Relaxed structures from a DFT study of OH adsorbed on 4H-SiC(0001), with one OH on each top Si atom

They can include metastable forms and reference structures, such as a clean host or a free molecule. Learned potentials proposed many of the starting structures, and made any amorphous part.

A slab (C48H25O13Si48, net moment 1 μB), relaxed in r2SCAN+rVV10 with the first 36 atoms held:
134
Lattice="10.6518 0 0 -5.3259 9.2248 0 0 0 28" pbc="T T F"
H 0 0 5
H 5.326 0 5
H 2.663 1.538 5
H 7.989 1.538 5
H 0 3.075 5
H 5.326 3.075 5
H -2.663 4.613 5
H 2.663 4.613 5
H 0 6.15 5
H 5.326 6.15 5
H -2.663 7.688 5
H 2.663 7.688 5
C 0 0 6.098
C 5.326 0 6.098
C 2.663 1.537 6.098
C 7.989 1.537 6.098
C 0 3.075 6.098
C 5.326 3.075 6.098
C -2.663 4.612 6.098
C 2.663 4.612 6.098
C 0 6.15 6.098
C 5.326 6.15 6.098
C -2.663 7.687 6.098
C 2.663 7.687 6.098
Si 3.551 0 6.729
Si 8.877 0 6.729
Si 0.888 1.537 6.729
Si 6.213 1.537 6.729
Si -1.775 3.075 6.729
Si 3.551 3.075 6.729
Si 0.888 4.612 6.729
Si 6.213 4.612 6.729
Si -1.775 6.15 6.729
Si 3.551 6.15 6.729
Si -4.438 7.687 6.729
Si 0.888 7.687 6.729
C 3.55 0.001 8.617
C 8.876 0.002 8.616
C 0.887 1.538 8.614
C 6.212 1.538 8.615
C 3.55 3.076 8.616
C 8.874 3.076 8.617
C 0.887 4.613 8.615
C 6.213 4.612 8.616
C -1.777 6.151 8.617
C 3.55 6.152 8.616
C -4.439 7.687 8.616
C 0.886 7.688 8.615
Si 0 0.001 9.247
Si 5.325 0 9.25
Si 2.66 1.539 9.248
Si 7.985 1.539 9.25
Si -0.003 3.076 9.247
Si 5.324 3.075 9.249
Si 2.662 4.615 9.248
Si 5.325 6.149 9.249
Si -0.001 6.15 9.249
Si 2.661 7.691 9.249
Si -2.665 4.615 9.251
Si -2.664 7.689 9.252
C 2.661 1.538 11.127
C 7.986 1.538 11.131
C -0.001 3.072 11.126
C 5.327 3.072 11.129
C -2.662 4.615 11.133
C 2.664 4.615 11.128
C 0.003 6.146 11.127
C 5.329 6.144 11.13
C -2.661 7.688 11.134
C 2.663 7.692 11.127
C -5.322 9.223 11.126
C 0.002 9.222 11.13
Si 1.774 0.003 11.779
Si 7.097 0.003 11.786
Si 4.434 1.535 11.77
Si 9.759 1.534 11.769
Si 1.771 3.081 11.767
Si 7.099 3.081 11.776
Si -0.888 4.612 11.777
Si 4.435 4.609 11.776
Si -3.552 6.155 11.782
Si 1.775 6.159 11.774
Si -0.884 7.684 11.778
Si 4.438 7.686 11.767
C 4.437 1.528 13.646
C 9.767 1.521 13.646
C 1.778 3.081 13.648
C 1.787 6.16 13.65
C 4.454 7.674 13.634
C 1.786 0 13.67
C 7.105 0.002 13.677
C 7.105 3.081 13.659
C -0.88 4.598 13.658
C 4.442 4.595 13.662
C -3.546 6.153 13.67
C -0.872 7.672 13.653
Si 2.679 1.539 14.285
Si 8.007 1.539 14.294
Si 0.017 3.047 14.28
Si 5.341 3.045 14.296
Si -2.649 4.607 14.306
Si 2.677 4.616 14.282
Si 0.024 6.123 14.317
Si 5.339 6.13 14.303
Si -2.635 7.672 14.299
Si 2.703 7.684 14.31
Si 0.004 9.211 14.32
Si 5.341 9.195 14.296
O 5.184 0.066 15.916
O 2.738 1.596 15.922
O 8.101 1.654 15.928
O 0.151 2.952 15.913
O 5.405 2.961 15.93
O 7.974 4.557 15.931
O 2.741 4.659 15.922
O 0.053 5.965 15.919
O 5.376 6.095 15.927
O -2.621 7.564 15.93
O 2.907 7.724 15.91
O -5.305 9.19 15.921
H 1.916 1.916 16.328
H 7.337 2.096 16.332
H 4.695 2.428 16.321
H 1.893 4.895 16.332
H 4.569 5.769 16.347
H 4.603 8.695 16.304
H -0.658 2.662 16.361
H -2.638 5.416 16.375
H -2.068 8.228 16.368
H 0.361 6.66 16.619
H 2.15 7.746 16.628
H 0.339 8.68 16.648
O 0.955 7.727 17.41
H 0.945 7.79 18.366

A slab (C48H25O13Si48, net moment 1 μB), relaxed in r2SCAN+rVV10 with the first 36 atoms held:
134
Lattice="10.6518 0 0 -5.3259 9.2248 0 0 0 28" pbc="T T F"
H 0 0 5
H 5.326 0 5
H 2.663 1.538 5
H 7.989 1.538 5
H 0 3.075 5
H 5.326 3.075 5
H -2.663 4.613 5
H 2.663 4.613 5
H 0 6.15 5
H 5.326 6.15 5
H -2.663 7.688 5
H 2.663 7.688 5
C 0 0 6.098
C 5.326 0 6.098
C 2.663 1.537 6.098
C 7.989 1.537 6.098
C 0 3.075 6.098
C 5.326 3.075 6.098
C -2.663 4.612 6.098
C 2.663 4.612 6.098
C 0 6.15 6.098
C 5.326 6.15 6.098
C -2.663 7.687 6.098
C 2.663 7.687 6.098
Si 3.551 0 6.729
Si 8.877 0 6.729
Si 0.888 1.537 6.729
Si 6.213 1.537 6.729
Si -1.775 3.075 6.729
Si 3.551 3.075 6.729
Si 0.888 4.612 6.729
Si 6.213 4.612 6.729
Si -1.775 6.15 6.729
Si 3.551 6.15 6.729
Si -4.438 7.687 6.729
Si 0.888 7.687 6.729
C 3.549 0 8.614
C 8.875 0 8.617
C 0.885 1.536 8.616
C 6.213 1.536 8.615
C -1.775 3.075 8.618
C 3.55 3.075 8.615
C 0.886 4.61 8.617
C 6.213 4.613 8.614
C 3.549 6.148 8.616
C -1.777 6.15 8.616
C 0.888 7.684 8.614
C 6.211 7.687 8.617
Si 2.659 1.538 9.247
Si 5.326 3.075 9.244
Si 7.988 4.612 9.249
Si -0.002 6.147 9.248
Si 5.324 6.149 9.248
Si -2.665 7.689 9.248
Si 2.663 7.686 9.247
Si -0.001 9.22 9.243
Si 10.649 -0.001 9.252
Si 7.988 1.539 9.251
Si -0.001 3.072 9.255
Si 2.66 4.609 9.251
C 0 0 11.136
C 2.663 1.54 11.123
C 7.989 1.543 11.133
C 0.003 3.072 11.138
C 5.329 3.077 11.12
C -2.662 4.616 11.131
C 2.66 4.611 11.133
C -0.001 6.147 11.129
C 5.325 6.149 11.129
C -2.663 7.692 11.128
C 2.665 7.688 11.127
C 0.002 9.217 11.118
Si 1.776 0.007 11.779
Si 7.098 0.001 11.765
Si 4.439 1.531 11.753
Si 9.762 1.536 11.786
Si 1.776 3.068 11.794
Si 7.098 3.08 11.777
Si -0.889 4.606 11.779
Si 4.434 4.606 11.769
Si -3.553 6.155 11.77
Si 1.772 6.151 11.77
Si -0.891 7.682 11.772
Si 4.437 7.684 11.777
C 7.111 0.009 13.643
C 4.462 1.532 13.605
C -3.546 6.169 13.649
C 1.785 0.018 13.658
C -0.883 1.539 13.675
C 1.791 3.074 13.68
C 7.109 3.095 13.668
C -0.882 4.609 13.66
C 4.443 4.606 13.651
C 1.782 6.163 13.651
C -0.883 7.683 13.661
C 4.447 7.684 13.669
Si 0.028 0.013 14.29
Si 5.348 0.014 14.265
Si 8.004 1.559 14.3
Si 0.025 3.087 14.34
Si 5.338 3.062 14.278
Si -2.641 4.643 14.296
Si 2.683 4.628 14.289
Si 0.02 6.148 14.288
Si 5.347 6.143 14.283
Si -2.648 7.719 14.296
Si 2.68 7.712 14.286
Si 2.732 1.551 14.369
O 2.966 1.521 15.934
O 8.052 1.542 15.929
O 5.339 2.97 15.913
O -0.043 3.227 15.932
O -2.589 4.739 15.93
O 2.786 4.738 15.927
O 0.132 6.095 15.925
O 5.447 6.052 15.92
O -2.612 7.735 15.929
O 2.735 7.762 15.922
O -5.152 9.217 15.918
O 0.126 9.215 15.902
H 4.503 2.538 16.216
H 4.59 0.143 16.328
H 1.977 5.096 16.328
H 7.289 5.177 16.319
H 4.647 5.704 16.345
H 1.94 8.126 16.34
H -3.336 8.232 16.343
H 7.264 1.889 16.371
H -0.613 5.648 16.356
H 10.024 0.055 16.453
H 0.406 2.679 16.649
H 1.952 1.723 17.126
O 1.22 1.948 17.78
H 1.606 2.591 18.38

A slab (C48H25O13Si48, net moment 1 μB), relaxed in r2SCAN+rVV10 with the first 36 atoms held:
134
Lattice="10.6518 0 0 -5.3259 9.2248 0 0 0 28" pbc="T T F"
H 0 0 5
H 5.326 0 5
H 2.663 1.538 5
H 7.989 1.538 5
H 0 3.075 5
H 5.326 3.075 5
H -2.663 4.613 5
H 2.663 4.613 5
H 0 6.15 5
H 5.326 6.15 5
H -2.663 7.688 5
H 2.663 7.688 5
C 0 0 6.098
C 5.326 0 6.098
C 2.663 1.537 6.098
C 7.989 1.537 6.098
C 0 3.075 6.098
C 5.326 3.075 6.098
C -2.663 4.612 6.098
C 2.663 4.612 6.098
C 0 6.15 6.098
C 5.326 6.15 6.098
C -2.663 7.687 6.098
C 2.663 7.687 6.098
Si 3.551 0 6.729
Si 8.877 0 6.729
Si 0.888 1.537 6.729
Si 6.213 1.537 6.729
Si -1.775 3.075 6.729
Si 3.551 3.075 6.729
Si 0.888 4.612 6.729
Si 6.213 4.612 6.729
Si -1.775 6.15 6.729
Si 3.551 6.15 6.729
Si -4.438 7.687 6.729
Si 0.888 7.687 6.729
C 8.876 0.002 8.614
C 0.885 1.538 8.617
C 6.213 1.534 8.617
C 3.552 3.073 8.612
C 8.874 3.076 8.618
C 0.886 4.611 8.615
C 6.214 4.611 8.619
C -1.778 6.149 8.617
C 3.551 6.15 8.613
C -4.439 7.687 8.617
C 0.886 7.683 8.616
C -1.776 9.223 8.614
Si 10.65 0 9.249
Si 2.662 1.535 9.244
Si 5.326 3.072 9.248
Si 2.663 4.61 9.24
Si 5.324 6.149 9.249
Si 2.662 7.688 9.244
Si -0.002 9.219 9.249
Si 7.988 1.537 9.25
Si -0.005 3.076 9.253
Si -2.662 4.612 9.257
Si -0.005 6.145 9.252
Si -2.664 7.686 9.251
C 0 0.001 11.131
C 2.664 1.538 11.121
C 7.991 1.54 11.132
C -0.003 3.079 11.136
C 5.329 3.071 11.128
C -2.659 4.615 11.145
C 2.667 4.612 11.112
C -0.004 6.144 11.132
C 5.326 6.15 11.13
C -2.66 7.689 11.132
C 2.665 7.693 11.119
C -0.001 9.218 11.129
Si 1.775 0.002 11.77
Si 7.097 0 11.771
Si -0.889 1.538 11.78
Si 4.436 1.53 11.765
Si 1.774 3.077 11.76
Si 7.1 3.074 11.78
Si -0.887 4.611 11.811
Si 4.436 4.606 11.765
Si 1.775 6.148 11.753
Si -3.553 6.154 11.777
Si -0.887 7.676 11.787
Si 4.433 7.687 11.771
C 4.446 1.527 13.644
C 1.787 3.091 13.628
C 4.451 4.604 13.648
C 1.794 6.157 13.603
C 1.784 0.017 13.654
C 7.105 0.007 13.652
C -0.878 1.544 13.665
C 7.11 3.079 13.667
C -0.882 4.614 13.72
C -3.547 6.17 13.661
C -0.879 7.675 13.672
C 4.444 7.694 13.659
Si 0.022 0.014 14.287
Si 8.012 1.544 14.295
Si 2.685 1.572 14.274
Si 0.041 3.083 14.336
Si 5.342 3.067 14.288
Si -2.658 4.637 14.314
Si 2.682 4.641 14.261
Si 5.339 6.154 14.278
Si -2.638 7.714 14.294
Si 2.675 7.688 14.279
Si 0.015 9.219 14.29
Si 0.067 6.168 14.388
O 5.403 0.002 15.925
O 8.131 1.492 15.925
O 2.765 1.664 15.91
O 0.226 2.938 15.929
O 5.391 3 15.921
O 2.738 4.711 15.898
O 7.913 4.675 15.947
O 5.447 6.085 15.916
O 2.717 7.639 15.91
O -2.566 7.794 15.93
O -5.18 9.196 15.919
O 0.309 6.196 15.951
H 1.917 5.12 16.244
H 1.958 2.063 16.289
H 4.582 2.646 16.324
H 7.078 5.05 16.278
H 1.853 7.343 16.266
H 10.01 0.24 16.412
H 7.298 1.426 16.411
H 4.608 5.905 16.367
H -3.353 8.163 16.359
H -0.619 8.716 16.364
H -0.153 3.544 16.683
H -0.311 5.292 17.161
H -1.546 4.473 17.523
O -0.596 4.503 17.702

A slab (C48H25O13Si48, net moment 1 μB), relaxed in r2SCAN+rVV10 with the first 36 atoms held:
134
Lattice="10.6518 0 0 -5.3259 9.2248 0 0 0 28" pbc="T T F"
H 0 0 5
H 5.326 0 5
H 2.663 1.538 5
H 7.989 1.538 5
H 0 3.075 5
H 5.326 3.075 5
H -2.663 4.613 5
H 2.663 4.613 5
H 0 6.15 5
H 5.326 6.15 5
H -2.663 7.688 5
H 2.663 7.688 5
C 0 0 6.098
C 5.326 0 6.098
C 2.663 1.537 6.098
C 7.989 1.537 6.098
C 0 3.075 6.098
C 5.326 3.075 6.098
C -2.663 4.612 6.098
C 2.663 4.612 6.098
C 0 6.15 6.098
C 5.326 6.15 6.098
C -2.663 7.687 6.098
C 2.663 7.687 6.098
Si 3.551 0 6.729
Si 8.877 0 6.729
Si 0.888 1.537 6.729
Si 6.213 1.537 6.729
Si -1.775 3.075 6.729
Si 3.551 3.075 6.729
Si 0.888 4.612 6.729
Si 6.213 4.612 6.729
Si -1.775 6.15 6.729
Si 3.551 6.15 6.729
Si -4.438 7.687 6.729
Si 0.888 7.687 6.729
C 3.551 0.001 8.618
C 8.877 0.001 8.616
C 0.889 1.537 8.617
C 6.213 1.535 8.617
C -1.774 3.076 8.615
C 3.55 3.076 8.617
C 0.887 4.614 8.618
C 6.214 4.61 8.617
C -1.775 6.151 8.618
C 3.551 6.15 8.615
C -4.437 7.686 8.617
C 0.887 7.686 8.617
Si 2.664 1.539 9.247
Si 7.989 1.539 9.244
Si 0.001 3.075 9.245
Si 5.326 3.072 9.246
Si -2.662 4.613 9.246
Si 2.663 4.614 9.245
Si 5.327 6.147 9.244
Si -2.661 7.689 9.249
Si 2.663 7.688 9.243
Si -5.325 9.223 9.244
Si -0.001 9.222 9.249
Si -0.001 6.151 9.251
C 2.664 1.541 11.132
C 7.99 1.542 11.124
C 0.001 3.073 11.128
C 5.325 3.07 11.13
C -2.662 4.614 11.128
C 2.662 4.617 11.129
C 5.327 6.144 11.124
C -0.003 6.15 11.138
C -2.661 7.691 11.135
C 2.664 7.689 11.123
C 0 9.22 11.135
C 5.327 9.221 11.126
Si 1.774 0.006 11.764
Si 7.105 0.004 11.757
Si 4.44 1.531 11.77
Si 9.765 1.533 11.758
Si 1.776 3.082 11.763
Si 7.101 3.079 11.763
Si -0.887 4.607 11.767
Si 4.438 4.606 11.761
Si -3.551 6.152 11.76
Si 1.775 6.157 11.765
Si -0.889 7.686 11.784
Si 4.438 7.681 11.756
C 7.116 0.013 13.636
C -0.88 1.525 13.646
C -3.547 6.158 13.646
C 4.445 7.67 13.644
C 1.778 0.015 13.657
C 4.445 1.524 13.666
C 1.782 3.093 13.656
C 7.105 3.087 13.656
C -0.881 4.598 13.658
C 4.442 4.598 13.651
C 1.779 6.167 13.656
C -0.885 7.683 13.697
Si 2.673 1.555 14.256
Si 8.005 1.552 14.257
Si 0.013 3.056 14.264
Si 5.338 3.063 14.269
Si -2.65 4.626 14.264
Si 2.675 4.635 14.264
Si 0.013 6.132 14.28
Si 5.336 6.132 14.252
Si -2.667 7.697 14.269
Si 2.678 7.708 14.257
Si 0.035 9.222 14.289
Si 5.331 9.208 14.258
O 2.772 1.642 15.91
O 8.145 1.625 15.902
O 0.121 2.97 15.911
O 5.446 3.024 15.917
O -2.536 4.692 15.91
O 2.79 4.71 15.912
O 0.129 6.038 15.925
O 5.444 6.08 15.904
O -2.718 7.711 15.931
O 2.781 7.788 15.904
O -5.241 9.126 15.907
O 0.29 9.211 15.904
H -3.637 7.795 16.241
H 1.958 1.947 16.343
H 7.324 1.887 16.344
H -0.684 2.615 16.323
H 7.301 4.989 16.341
H 1.989 5.063 16.332
H -0.666 5.675 16.343
H 4.633 5.756 16.327
H 1.983 8.182 16.298
H 4.579 8.818 16.303
H 4.623 2.773 16.363
H 4.91 0.127 16.587
H -2.126 8.85 17.164
O 3.694 0.289 17.703

A slab (C48H24O12Si48), relaxed in r2SCAN+rVV10 with the first 36 atoms held:
132
Lattice="10.6518 0 0 -5.3259 9.2248 0 0 0 28" pbc="T T F"
H 0 0 5
H 5.326 0 5
H 2.663 1.538 5
H 7.989 1.538 5
H 0 3.075 5
H 5.326 3.075 5
H -2.663 4.613 5
H 2.663 4.613 5
H 0 6.15 5
H 5.326 6.15 5
H -2.663 7.688 5
H 2.663 7.688 5
C 0 0 6.098
C 5.326 0 6.098
C 2.663 1.537 6.098
C 7.989 1.537 6.098
C 0 3.075 6.098
C 5.326 3.075 6.098
C -2.663 4.612 6.098
C 2.663 4.612 6.098
C 0 6.15 6.098
C 5.326 6.15 6.098
C -2.663 7.687 6.098
C 2.663 7.687 6.098
Si 3.551 0 6.729
Si 8.877 0 6.729
Si 0.888 1.537 6.729
Si 6.213 1.537 6.729
Si -1.775 3.075 6.729
Si 3.551 3.075 6.729
Si 0.888 4.612 6.729
Si 6.213 4.612 6.729
Si -1.775 6.15 6.729
Si 3.551 6.15 6.729
Si -4.438 7.687 6.729
Si 0.888 7.687 6.729
C 3.551 0.001 8.617
C 8.877 0.002 8.617
C 0.888 1.536 8.617
C 6.213 1.538 8.617
C -1.775 3.076 8.617
C 3.551 3.075 8.617
C 0.888 4.612 8.616
C 6.213 4.611 8.618
C -1.776 6.151 8.616
C 3.551 6.15 8.617
C -4.438 7.686 8.617
C 0.888 7.687 8.617
Si 5.327 0 9.247
Si 2.663 1.538 9.247
Si 7.988 1.539 9.246
Si 0 3.074 9.245
Si 5.325 3.074 9.248
Si -2.664 4.614 9.246
Si 2.663 4.613 9.244
Si -0.001 6.149 9.244
Si 5.326 6.149 9.247
Si -2.663 7.689 9.247
Si 2.664 7.689 9.246
Si -5.326 9.223 9.247
C 5.329 -0.001 11.131
C 2.663 1.539 11.132
C 7.987 1.542 11.13
C 0.001 3.072 11.127
C 5.324 3.072 11.133
C -2.664 4.615 11.129
C 2.663 4.615 11.127
C -0.002 6.147 11.125
C 5.327 6.146 11.131
C -2.663 7.691 11.129
C 2.665 7.689 11.129
C 5.325 9.221 11.13
Si 1.773 0.002 11.768
Si 7.106 0.004 11.766
Si 4.438 1.531 11.768
Si 9.763 1.534 11.761
Si 1.775 3.078 11.761
Si 7.099 3.081 11.767
Si -0.889 4.608 11.762
Si 4.437 4.609 11.765
Si -3.55 6.156 11.766
Si 1.772 6.154 11.756
Si -0.886 7.686 11.764
Si 4.441 7.682 11.768
C 9.766 1.529 13.647
C 1.772 6.157 13.643
C -0.883 7.682 13.648
C 1.772 0.008 13.66
C 7.115 0.01 13.66
C 4.438 1.523 13.666
C 1.779 3.083 13.655
C 7.098 3.091 13.661
C -0.887 4.6 13.654
C 4.436 4.601 13.659
C -3.548 6.163 13.655
C 4.442 7.672 13.662
Si 2.665 1.541 14.262
Si 8.001 1.558 14.266
Si 0.007 3.06 14.256
Si 5.328 3.059 14.269
Si -2.656 4.633 14.268
Si 2.663 4.624 14.25
Si 0.002 6.143 14.258
Si 5.334 6.132 14.274
Si -2.659 7.697 14.276
Si 2.663 7.692 14.254
Si 0.011 9.215 14.273
Si 5.326 9.213 14.276
O 5.338 0.052 15.917
O 2.734 1.549 15.919
O 8.121 1.644 15.912
O 0.138 3.01 15.908
O 5.39 3.025 15.925
O -2.56 4.718 15.916
O 2.724 4.707 15.912
O 5.383 6.032 15.925
O 0.099 6.101 15.907
O -2.661 7.638 15.915
O 2.626 7.745 15.914
O -5.277 9.212 15.916
H 1.898 1.829 16.323
H 7.324 1.996 16.334
H 4.676 2.502 16.321
H -0.664 2.68 16.342
H 1.85 4.637 16.326
H 7.361 5.218 16.312
H 4.834 5.324 16.289
H -0.745 5.865 16.322
H 2.696 6.869 16.318
H 0.606 8.634 16.33
H 4.584 8.867 16.349
H -2.564 8.492 16.356
